Relaxed structures from a DFT study of C on O's site next to Ti on Hf's site in HfO2 (Pca21)

They can include metastable forms and reference structures, such as a clean host or a free molecule. Learned potentials proposed many of the starting structures, and made any amorphous part.

A periodic cell (CHf47O95Ti, charge -3, net moment 1 μB), relaxed in DD-r2SCAN (21.2% exact exchange):
144
Lattice="-5.2256 -10.0338 5.043 -5.2256 5.0169 -10.086 5.2256 -5.0169 -10.086" pbc="T T T"
Hf -0.145 -1.098 -17.583
O -1.584 0.029 -16.491
O -1.422 -4.872 -16.386
O -0.762 -2.254 -15.845
Hf -2.456 -6.222 -15.09
Hf 0.167 -3.852 -15.116
Hf -2.448 -1.172 -15.123
O -3.808 -5.179 -13.864
O -1.214 -4.809 -13.858
O -3.846 -0.195 -13.869
O -1.223 0.194 -13.901
O -4.496 -7.822 -13.433
O -1.881 -7.162 -13.321
O 0.68 -2.866 -13.296
O -4.525 -2.839 -13.314
O -1.914 -2.145 -13.285
Hf -0.183 -6.198 -12.599
Hf -2.78 -3.834 -12.603
Hf 2.435 -3.838 -12.61
Hf -0.163 -1.124 -12.627
Hf -2.755 1.153 -12.637
Hf -2.864 -8.933 -12.531
Hf -5.374 -6.256 -12.541
O -1.293 -9.775 -11.351
O 3.838 -4.83 -11.381
O -1.388 0.208 -11.352
C -4.01 -10.201 -11.284
O 1.218 -5.198 -11.343
O -4.028 -5.139 -11.349
O -1.397 -4.803 -11.343
O -3.997 -0.184 -11.345
O -3.323 -7.696 -10.894
O -5.932 -7.208 -10.796
O 1.923 -2.865 -10.773
O -3.309 -2.836 -10.773
O -5.916 -2.147 -10.796
O -0.693 -2.143 -10.774
O -3.296 2.153 -10.794
O -0.661 -7.13 -10.748
Hf -2.503 -11.135 -10.113
Hf 0.177 -8.86 -10.085
Hf -2.443 -6.161 -10.082
Hf 2.797 -6.183 -10.081
Hf -5.064 -3.837 -10.078
Hf 0.169 -3.84 -10.087
Hf -2.435 -1.154 -10.082
Hf -5.042 1.198 -10.062
Ti -4.863 -8.878 -10.02
O 3.998 -4.79 -8.863
O -1.217 -9.826 -8.821
O -3.829 -5.195 -8.821
O 1.386 -5.224 -8.824
O -6.434 -4.831 -8.827
O -1.211 -4.789 -8.803
O -3.82 -0.188 -8.818
O -6.428 0.175 -8.826
O -1.207 0.192 -8.826
O -3.793 -10.261 -8.687
O 3.283 -7.227 -8.351
O 0.678 -7.884 -8.252
O -1.925 -7.16 -8.272
O -4.533 -2.858 -8.259
O 0.682 -2.853 -8.278
O -7.132 -2.174 -8.294
O -1.931 -2.145 -8.256
O -4.524 2.157 -8.256
O -1.909 -12.202 -8.217
O -4.497 -7.866 -8.191
O -7.151 -7.157 -8.245
Hf -0.189 -11.208 -7.566
Hf -5.385 -6.2 -7.562
Hf -0.183 -6.192 -7.562
Hf -8.007 -3.864 -7.594
Hf 2.436 -3.868 -7.564
Hf -2.786 -3.841 -7.554
Hf -5.405 -1.17 -7.555
Hf -0.165 -1.165 -7.564
Hf -2.786 -8.861 -7.539
Hf 2.448 -8.854 -7.546
Hf -2.798 1.196 -7.538
O -9.226 -5.217 -6.355
O 1.19 -10.235 -6.296
O -1.4 -9.842 -6.283
O -4.019 -5.212 -6.295
O 1.128 -5.195 -6.295
O -6.626 -4.819 -6.311
O -1.432 -4.829 -6.29
O -4.019 -0.216 -6.303
O -1.395 0.181 -6.317
O -4.018 -10.225 -6.245
O -0.703 -12.191 -5.752
O 1.882 -7.876 -5.757
O -8.532 -2.857 -5.812
O -5.919 -2.175 -5.751
O -0.708 -2.16 -5.759
O -3.297 -7.884 -5.699
O -5.906 -7.168 -5.742
O -0.714 -7.185 -5.742
O -3.314 -2.865 -5.736
O 1.893 -2.868 -5.749
O -3.279 2.081 -5.683
Hf 0.179 -13.892 -5.072
Hf -2.434 -11.209 -5.021
Hf -5.053 -8.856 -5.021
Hf 0.166 -8.885 -5.029
Hf -7.669 -6.18 -5.048
Hf -2.446 -6.19 -5.027
Hf -5.074 -3.858 -5.028
Hf 0.151 -3.845 -5.041
Hf -2.454 -1.161 -5.049
O -9.072 -5.205 -3.87
O -3.819 -10.225 -3.762
O -1.2 -9.859 -3.753
O -3.824 -5.209 -3.775
O -6.437 -4.859 -3.794
O -1.219 -4.827 -3.775
O -3.831 -0.219 -3.772
O -1.219 0.191 -3.807
O -1.907 -2.168 -3.25
O -1.924 -12.191 -3.207
O -4.517 -7.876 -3.209
O -7.129 -7.191 -3.246
O -1.909 -7.172 -3.209
O -4.523 -2.871 -3.219
O 0.706 -2.863 -3.235
Hf -2.768 -8.876 -2.508
Hf -5.399 -6.176 -2.508
Hf -0.159 -6.173 -2.514
Hf -2.778 -3.846 -2.516
Hf -0.162 -1.166 -2.549
O -4.011 -10.225 -1.268
O -3.969 -5.226 -1.258
O -1.38 -4.81 -1.256
O -1.402 -9.836 -1.241
O -3.3 -7.877 -0.699
O -5.934 -7.174 -0.735
O -3.309 -2.852 -0.729
O -0.685 -2.155 -0.738
Hf -2.403 -11.25 -0.007
Hf -5.063 -8.853 -0.016
Hf -2.436 -6.175 0.001
O -3.831 -10.231 1.23
O -3.818 -5.201 1.261
O -4.528 -7.873 1.79

A periodic cell (CHf47O95Ti, charge +2), relaxed in r2SCAN:
144
Lattice="-5.2462 -10.0603 5.0588 -5.2462 5.0301 -10.1176 5.2462 -5.0301 -10.1176" pbc="T T T"
Hf -0.125 -1.068 -17.836
O -1.381 0.127 -16.471
O -1.363 -4.832 -16.444
O -2.857 -2.711 -15.715
Hf -2.425 -6.204 -15.167
Ti -2.532 -0.784 -15.191
Hf 0.207 -3.977 -15.115
C -1.569 -2.497 -15.062
O -3.841 -5.251 -13.896
O -1.217 -4.907 -13.856
O -3.852 -0.169 -13.889
O -1.253 0.214 -13.936
O -1.911 -2.265 -13.642
O -4.552 -7.918 -13.351
O -1.925 -7.228 -13.353
O 0.692 -2.857 -13.356
O -4.529 -2.885 -13.33
Hf -0.146 -1.141 -12.664
Hf -2.782 -8.894 -12.639
Hf -5.425 -6.233 -12.633
Hf -0.166 -6.25 -12.602
Hf -2.814 -3.934 -12.614
Hf 2.453 -3.845 -12.636
Hf -2.81 1.21 -12.623
O -4.066 -10.289 -11.384
O -1.418 -9.873 -11.366
O -4.031 -5.242 -11.374
O 1.211 -5.219 -11.37
O -1.421 -4.869 -11.352
O 3.838 -4.817 -11.386
O -4.036 -0.187 -11.372
O -1.413 0.177 -11.409
O -3.328 -2.854 -10.871
O -0.748 -2.2 -10.937
O -3.318 -7.915 -10.821
O -5.956 -7.215 -10.831
O -0.694 -7.213 -10.79
O 1.916 -2.859 -10.824
O -5.952 -2.167 -10.823
O -3.33 2.172 -10.811
Hf -2.455 -11.245 -10.107
Hf -5.064 -8.882 -10.115
Hf 0.184 -8.9 -10.09
Hf -2.453 -6.221 -10.083
Hf 2.785 -6.193 -10.119
Hf -5.081 -3.858 -10.119
Hf 0.151 -3.853 -10.125
Hf -2.465 -1.166 -10.12
Hf -5.086 1.183 -10.117
O -3.848 -10.254 -8.854
O -6.464 -4.83 -8.859
O 4.022 -4.789 -8.888
O -3.849 -0.171 -8.852
O -1.226 0.197 -8.87
O -1.21 -9.864 -8.837
O -3.838 -5.224 -8.849
O 1.406 -5.218 -8.848
O -1.214 -4.835 -8.842
O -6.472 0.209 -8.849
O -1.918 -12.213 -8.287
O -4.542 -7.895 -8.301
O -7.174 -7.176 -8.286
O -1.903 -7.198 -8.268
O 3.369 -7.16 -8.255
O -4.53 -2.865 -8.31
O 0.7 -2.848 -8.316
O -7.159 -2.158 -8.3
O -1.915 -2.172 -8.326
O -4.58 2.18 -8.265
O 0.761 -7.89 -8.239
Hf -0.152 -11.204 -7.567
Hf -2.786 -8.885 -7.579
Hf 2.525 -8.894 -7.627
Hf -5.411 -6.191 -7.593
Hf -0.152 -6.196 -7.586
Hf -8.038 -3.851 -7.601
Hf -2.783 -3.863 -7.583
Hf 2.432 -3.836 -7.603
Hf -5.402 -1.185 -7.592
Hf -0.18 -1.153 -7.597
Hf -2.814 1.181 -7.585
O -4.044 -10.258 -6.332
O 1.246 -10.096 -6.297
O -1.415 -9.858 -6.306
O -9.265 -5.203 -6.33
O -4.021 -5.236 -6.321
O 1.212 -5.197 -6.324
O -1.398 -4.851 -6.313
O -6.643 -4.82 -6.327
O -3.99 -0.245 -6.325
O -1.416 0.211 -6.326
O -0.686 -12.184 -5.759
O -3.298 -7.904 -5.758
O -5.945 -7.196 -5.777
O -3.309 -2.887 -5.758
O -8.578 -2.817 -5.795
O -5.932 -2.162 -5.76
O -0.699 -2.158 -5.783
O -3.474 2.209 -5.778
O -0.591 -7.195 -5.742
O 1.941 -2.894 -5.748
Hf 0.177 -13.881 -5.095
Hf -2.469 -11.23 -5.059
Hf -5.077 -8.878 -5.055
Hf -7.678 -6.197 -5.074
Hf -5.065 -3.869 -5.057
Hf -2.441 -1.188 -5.061
Hf 0.124 -8.904 -4.975
Hf -2.441 -6.205 -5.049
Hf 0.142 -3.842 -5.044
O -3.843 -10.247 -3.798
O -1.217 -9.874 -3.788
O -9.096 -5.219 -3.82
O -3.831 -5.241 -3.791
O -6.465 -4.846 -3.792
O -1.217 -4.843 -3.781
O -3.846 -0.214 -3.774
O -1.23 0.197 -3.795
O -1.933 -12.213 -3.236
O -4.556 -7.896 -3.238
O -7.187 -7.192 -3.242
O -1.905 -7.216 -3.247
O -4.547 -2.888 -3.225
O 0.689 -2.847 -3.231
O -1.922 -2.169 -3.23
Hf -2.806 -8.886 -2.517
Hf -5.426 -6.206 -2.523
Hf -0.165 -6.21 -2.518
Hf -2.791 -3.866 -2.524
Hf -0.175 -1.154 -2.523
O -4.035 -10.263 -1.263
O -1.41 -9.873 -1.265
O -4.041 -5.228 -1.251
O -1.406 -4.836 -1.256
O -3.34 -7.892 -0.714
O -5.995 -7.218 -0.717
O -3.314 -2.868 -0.686
O -0.693 -2.134 -0.684
Hf -2.463 -11.229 0.005
Hf -5.086 -8.892 0.006
Hf -2.456 -6.212 -0.003
O -3.847 -10.244 1.262
O -3.826 -5.228 1.282
O -4.552 -7.878 1.822

A periodic cell (CHf47O95Ti, charge -2), relaxed in r2SCAN:
144
Lattice="-5.2462 -10.0603 5.0588 -5.2462 5.0301 -10.1176 5.2462 -5.0301 -10.1176" pbc="T T T"
Ti -0.097 -1.097 -17.57
O -1.429 -4.873 -16.428
O -1.446 0.16 -16.432
O -0.745 -2.218 -15.9
Hf 0.157 -3.856 -15.17
Hf -2.445 -1.19 -15.181
Hf -2.469 -6.234 -15.148
O -3.836 -5.201 -13.906
O -1.22 -4.829 -13.897
O -3.84 -0.197 -13.901
O -1.222 0.18 -13.904
O -4.522 -7.846 -13.422
O -1.915 -7.188 -13.343
O -4.551 -2.855 -13.346
O 0.678 -2.877 -13.331
O -1.928 -2.164 -13.342
Hf -2.842 -8.963 -12.634
Hf -5.41 -6.221 -12.645
Hf -0.18 -6.212 -12.637
Hf -2.794 -3.855 -12.641
Hf 2.442 -3.862 -12.642
Hf -0.17 -1.169 -12.637
Hf -2.796 1.168 -12.644
C -4.049 -10.358 -11.44
O -1.333 -9.823 -11.385
O -4.039 -5.21 -11.38
O 1.208 -5.215 -11.372
O -1.416 -4.829 -11.371
O 3.843 -4.834 -11.379
O -4.039 -0.176 -11.354
O -1.413 0.197 -11.376
O -5.959 -7.214 -10.861
O -3.337 -7.856 -10.833
O -0.686 -7.172 -10.788
O -3.324 -2.852 -10.815
O 1.918 -2.866 -10.813
O -5.944 -2.163 -10.825
O -0.704 -2.157 -10.806
O -3.319 2.167 -10.82
Hf -5.061 -8.952 -10.156
Hf -2.475 -11.203 -10.145
Hf 0.177 -8.89 -10.116
Hf -2.457 -6.209 -10.116
Hf 2.828 -6.219 -10.072
Hf -5.079 -3.856 -10.117
Hf 0.17 -3.861 -10.113
Hf -2.46 -1.154 -10.1
Hf -5.077 1.228 -10.055
O -1.225 -9.864 -8.851
O -3.839 -5.217 -8.851
O -6.458 -4.848 -8.86
O -1.208 0.191 -8.85
O -3.839 -10.262 -8.801
O 1.405 -5.229 -8.846
O -1.216 -4.826 -8.838
O 4.057 -4.841 -8.817
O -3.83 -0.155 -8.825
O -6.448 0.174 -8.84
O 3.281 -7.249 -8.355
O -4.535 -7.894 -8.278
O 0.669 -7.909 -8.275
O -7.174 -7.197 -8.298
O -1.936 -7.182 -8.282
O -4.545 -2.86 -8.297
O 0.699 -2.872 -8.29
O -7.166 -2.18 -8.308
O -1.934 -2.16 -8.286
O -1.935 -12.225 -8.244
O -4.555 2.241 -8.244
Hf -0.185 -11.24 -7.582
Hf -2.8 -8.886 -7.582
Hf 2.464 -8.876 -7.575
Hf -5.409 -6.218 -7.594
Hf -0.171 -6.207 -7.587
Hf -8.048 -3.867 -7.606
Hf -2.793 -3.86 -7.585
Hf 2.477 -3.884 -7.593
Hf -5.424 -1.177 -7.572
Hf -0.169 -1.175 -7.592
Hf -2.818 1.227 -7.553
O -9.277 -5.232 -6.377
O -4.038 -10.252 -6.3
O 1.191 -10.263 -6.309
O -1.414 -9.859 -6.313
O -4.028 -5.229 -6.321
O 1.205 -5.231 -6.318
O -6.652 -4.832 -6.333
O -1.41 -4.832 -6.313
O -4.046 -0.211 -6.314
O -1.405 0.186 -6.333
O -0.701 -12.222 -5.758
O 1.904 -7.902 -5.762
O -5.93 -7.199 -5.782
O -0.7 -7.19 -5.759
O -8.573 -2.864 -5.815
O -3.322 -2.868 -5.766
O 1.923 -2.875 -5.768
O -5.946 -2.18 -5.761
O -0.698 -2.164 -5.766
O -3.312 -7.899 -5.745
O -3.282 2.077 -5.67
Hf 0.168 -13.948 -5.058
Hf -2.448 -11.24 -5.057
Hf 0.167 -8.896 -5.056
Hf -7.697 -6.192 -5.071
Hf -2.446 -6.204 -5.05
Hf -5.078 -3.865 -5.052
Hf 0.174 -3.858 -5.062
Hf -2.464 -1.161 -5.067
Hf -5.079 -8.886 -5.047
O -9.05 -5.172 -3.91
O -3.834 -10.256 -3.788
O -1.215 -9.87 -3.785
O -3.824 -5.222 -3.789
O -6.441 -4.86 -3.803
O -1.208 -4.834 -3.785
O -3.847 -0.218 -3.781
O -1.224 0.199 -3.803
O -7.149 -7.202 -3.261
O -1.925 -2.168 -3.257
O -1.931 -12.227 -3.237
O -4.536 -7.894 -3.236
O -1.919 -7.189 -3.227
O -4.548 -2.877 -3.231
O 0.704 -2.862 -3.247
Hf -0.176 -1.168 -2.552
Hf -2.787 -8.89 -2.529
Hf -5.407 -6.193 -2.527
Hf -0.161 -6.188 -2.513
Hf -2.785 -3.851 -2.52
O -4.028 -10.256 -1.275
O -1.409 -9.86 -1.259
O -4.003 -5.238 -1.26
O -1.403 -4.825 -1.249
O -3.32 -7.897 -0.71
O -5.954 -7.2 -0.737
O -3.329 -2.857 -0.722
O -0.695 -2.168 -0.749
Hf -2.441 -11.248 -0.012
Hf -5.083 -8.884 -0.017
Hf -2.448 -6.197 0.004
O -3.844 -10.256 1.234
O -3.831 -5.218 1.268
O -4.553 -7.892 1.795

A periodic cell (CHf47O95Ti, charge -3, net moment 1 μB), relaxed in r2SCAN:
144
Lattice="-5.2462 -10.0603 5.0588 -5.2462 5.0301 -10.1176 5.2462 -5.0301 -10.1176" pbc="T T T"
Hf -0.149 -1.099 -17.639
O -1.601 0.023 -16.548
O -1.432 -4.881 -16.436
O -0.758 -2.254 -15.889
Hf 0.169 -3.861 -15.163
Hf -2.461 -1.176 -15.173
Hf -2.465 -6.238 -15.141
O -1.222 0.199 -13.953
O -3.817 -5.195 -13.906
O -1.215 -4.821 -13.9
O -3.857 -0.197 -13.911
O -4.516 -7.845 -13.477
O -1.89 -7.184 -13.363
O -4.544 -2.845 -13.357
O 0.679 -2.878 -13.332
O -1.924 -2.152 -13.327
Hf 2.442 -3.849 -12.651
Hf -0.168 -1.127 -12.671
Hf -2.765 1.155 -12.681
Hf -2.873 -8.954 -12.578
Hf -5.394 -6.279 -12.578
Hf -0.185 -6.214 -12.642
Hf -2.793 -3.844 -12.645
O -1.305 -9.797 -11.386
O 1.218 -5.214 -11.376
O -4.049 -5.149 -11.384
O -1.406 -4.812 -11.377
O 3.849 -4.842 -11.415
O -4.018 -0.185 -11.378
O -1.397 0.211 -11.389
C -4.032 -10.218 -11.313
O -3.339 -7.705 -10.942
O -5.946 -7.238 -10.825
O -0.664 -7.15 -10.784
O 1.933 -2.873 -10.804
O -3.321 -2.841 -10.805
O -5.939 -2.155 -10.83
O -0.696 -2.148 -10.806
O -3.306 2.159 -10.827
Hf -2.507 -11.161 -10.146
Hf 0.178 -8.882 -10.12
Hf -2.45 -6.171 -10.117
Hf 2.808 -6.199 -10.114
Hf -5.084 -3.846 -10.111
Hf 0.17 -3.848 -10.121
Hf -2.444 -1.156 -10.115
Hf -5.061 1.202 -10.096
Ti -4.848 -8.902 -10.045
O -6.455 -4.842 -8.852
O 4.02 -4.802 -8.889
O -6.449 0.177 -8.853
O -1.208 0.196 -8.853
O -1.218 -9.854 -8.849
O -3.841 -5.214 -8.846
O 1.396 -5.24 -8.849
O -1.212 -4.798 -8.829
O -3.831 -0.19 -8.843
O -3.813 -10.307 -8.712
O 3.296 -7.246 -8.375
O 0.679 -7.904 -8.279
O -7.18 -7.176 -8.269
O -1.933 -7.18 -8.304
O -4.553 -2.865 -8.283
O 0.682 -2.858 -8.303
O -7.163 -2.18 -8.319
O -1.941 -2.149 -8.28
O -4.546 2.166 -8.281
O -1.918 -12.237 -8.245
O -4.522 -7.892 -8.202
Hf -0.191 -11.239 -7.592
Hf -2.801 -8.885 -7.572
Hf 2.456 -8.878 -7.573
Hf -5.407 -6.216 -7.584
Hf -0.186 -6.208 -7.588
Hf -8.039 -3.875 -7.621
Hf -2.798 -3.85 -7.579
Hf 2.443 -3.878 -7.591
Hf -5.426 -1.172 -7.58
Hf -0.167 -1.166 -7.591
Hf -2.811 1.202 -7.563
O -9.266 -5.234 -6.371
O -4.038 -10.256 -6.264
O 1.191 -10.265 -6.314
O -1.41 -9.866 -6.302
O -4.04 -5.226 -6.311
O 1.123 -5.21 -6.313
O -6.657 -4.83 -6.328
O -1.445 -4.84 -6.308
O -4.039 -0.216 -6.32
O -1.405 0.186 -6.335
O -0.704 -12.225 -5.771
O 1.892 -7.898 -5.777
O -5.929 -7.186 -5.754
O -0.715 -7.205 -5.761
O -8.562 -2.866 -5.829
O -3.325 -2.87 -5.754
O 1.903 -2.877 -5.766
O -5.94 -2.18 -5.769
O -0.709 -2.165 -5.778
O -3.308 -7.905 -5.717
O -3.295 2.096 -5.704
Hf 0.179 -13.929 -5.092
Hf -7.699 -6.197 -5.066
Hf 0.15 -3.854 -5.059
Hf -2.463 -1.163 -5.068
Hf -2.442 -11.237 -5.039
Hf -5.069 -8.88 -5.041
Hf 0.166 -8.91 -5.047
Hf -2.455 -6.209 -5.044
Hf -5.093 -3.867 -5.045
O -9.105 -5.222 -3.873
O -3.829 -10.253 -3.772
O -1.199 -9.885 -3.761
O -3.834 -5.225 -3.785
O -6.459 -4.868 -3.804
O -1.219 -4.838 -3.785
O -3.84 -0.223 -3.782
O -1.219 0.192 -3.817
O -7.161 -7.206 -3.251
O -1.915 -2.175 -3.26
O -1.932 -12.224 -3.216
O -4.536 -7.896 -3.218
O -1.918 -7.192 -3.218
O -4.543 -2.878 -3.228
O 0.708 -2.87 -3.244
Hf -0.163 -1.169 -2.56
Hf -2.778 -8.901 -2.517
Hf -5.42 -6.193 -2.519
Hf -0.16 -6.189 -2.524
Hf -2.789 -3.856 -2.527
O -4.032 -10.254 -1.27
O -3.991 -5.24 -1.26
O -1.391 -4.821 -1.258
O -1.413 -9.865 -1.241
O -3.311 -7.897 -0.7
O -5.955 -7.192 -0.735
O -3.32 -2.859 -0.731
O -0.686 -2.161 -0.74
Hf -2.409 -11.284 -0.007
Hf -5.081 -8.877 -0.019
Hf -2.445 -6.191 -0.001
O -3.841 -10.261 1.236
O -3.83 -5.216 1.267
O -4.547 -7.894 1.797
